Relaxed crystal structures

YMoGe (P4/nmm), relaxed in r2SCAN:
{"group": "P4/nmm", "origin": 2, "cell": {"a": 3.926, "c": 7.751}, "sites": [["Y", "2c", 0.25, 0.25, 0.6459], ["Mo", "2a", 0.75, 0.25, 0], ["Ge", "2c", 0.25, 0.25, 0.2352]]}

PaGeS (P4/nmm), relaxed in r2SCAN:
{"group": "P4/nmm", "origin": 2, "cell": {"a": 3.855, "c": 8.229}, "sites": [["Pa", "2c", 0.25, 0.25, 0.2906], ["Ge", "2a", 0.75, 0.25, 0], ["S", "2c", 0.25, 0.25, 0.6386]]}

PaGeAs (P4/nmm), relaxed in r2SCAN:
{"group": "P4/nmm", "origin": 2, "cell": {"a": 3.987, "c": 8.236}, "sites": [["Pa", "2c", 0.25, 0.25, 0.2858], ["Ge", "2a", 0.75, 0.25, 0], ["As", "2c", 0.25, 0.25, 0.6421]]}
